Relaxed structures: In0.0625Ga0.9375As0.625Sb0.375/Al0.875Ga0.125As on GaAs(001)

Each layer is strained to the substrate's lattice, and an alloy is one quasirandom cell.

A superlattice of the two layers (Al21As37Ga25In2Sb11), relaxed in r2SCAN:
96
Lattice="7.9917 0 0 0 7.9917 0 0 0 35.1154" pbc="T T T"
Ga 4.065 -0.001 0.713
In 7.9 0.027 0.73
Ga 4.07 3.996 0.711
Ga 7.894 3.962 0.732
As 5.969 3.972 2.233
Sb 2.085 0.022 2.343
As 5.881 0.021 2.32
Sb 1.998 3.965 2.25
Ga 5.911 2.013 3.742
Ga 5.965 5.974 3.652
Ga 1.991 5.962 3.841
Ga 2.107 2.022 3.935
As 4.054 2.013 5.342
Sb 7.96 2.003 5.358
Sb 4.029 5.978 5.358
Sb 7.931 5.995 5.354
Ga 4.013 0.103 6.85
Ga 4.017 3.893 6.86
Ga 7.979 0.005 6.98
Ga 7.976 3.998 6.983
As 2.04 0.034 8.325
As 5.954 0.036 8.331
As 2.05 3.967 8.309
As 5.945 3.966 8.323
Ga 2.122 5.987 9.696
Ga 5.887 5.991 9.668
Ga 2.024 2.013 9.789
Ga 5.971 2.009 9.764
As 7.97 2.079 11.13
As 4.02 1.994 11.221
Sb 7.98 5.924 11.16
As 4.028 5.997 11.215
Ga 4.054 -0.001 12.639
Ga 4.056 3.994 12.627
Ga 7.889 3.884 12.733
In 7.904 0.118 12.774
Sb 2.015 3.938 14.215
As 5.935 3.947 14.184
Sb 2.118 0.033 14.332
As 5.841 0.028 14.288
Ga 5.952 5.958 15.588
Ga 5.869 2.013 15.721
Ga 1.991 5.946 15.796
Ga 2.153 2.026 15.938
Sb 7.952 2.002 17.282
Sb 4.034 5.974 17.319
Sb 7.914 5.988 17.283
As 4.07 2.018 17.388
Al 7.965 0.004 18.925
Al 4.024 0.082 18.858
Ga 4.033 3.932 18.883
Al 7.966 3.991 18.934
As 2.017 0.014 20.274
As 5.975 0.013 20.331
As 2.015 3.982 20.287
As 5.987 3.982 20.35
Al 2 1.996 21.714
Al 2.02 5.996 21.685
Al 5.977 5.997 21.724
Al 5.993 1.994 21.752
As 0.01 1.998 23.133
As 3.988 1.998 23.139
As 0.012 5.995 23.096
As 3.988 5.996 23.133
Al 0.006 4.006 24.526
Al 3.993 3.999 24.542
Al 0.007 7.983 24.525
Al 3.993 7.99 24.542
As 6.002 0.002 25.934
As 1.995 3.998 25.943
As 6 3.995 25.939
As 1.994 7.991 25.939
Al 1.994 1.996 27.345
Al 1.992 5.996 27.342
Al 6.002 1.996 27.353
Ga 5.999 5.997 27.351
As 3.992 1.983 28.746
As 3.988 6.008 28.742
As 0.008 1.995 28.764
As 0.009 5.997 28.765
Ga 3.991 4 30.126
Al 0.01 0 30.178
Al 0.01 3.996 30.166
Al 3.989 7.988 30.177
As 5.976 4 31.529
As 2.02 4.001 31.571
As 2 7.985 31.613
As 5.995 7.985 31.567
Al 5.971 2.013 32.935
Al 2.024 2.016 32.998
Al 2.013 5.974 33.018
Al 5.988 5.975 32.955
As 7.962 2.093 34.306
As 4.031 1.998 34.409
As 7.965 5.896 34.363
As 4.033 5.993 34.413
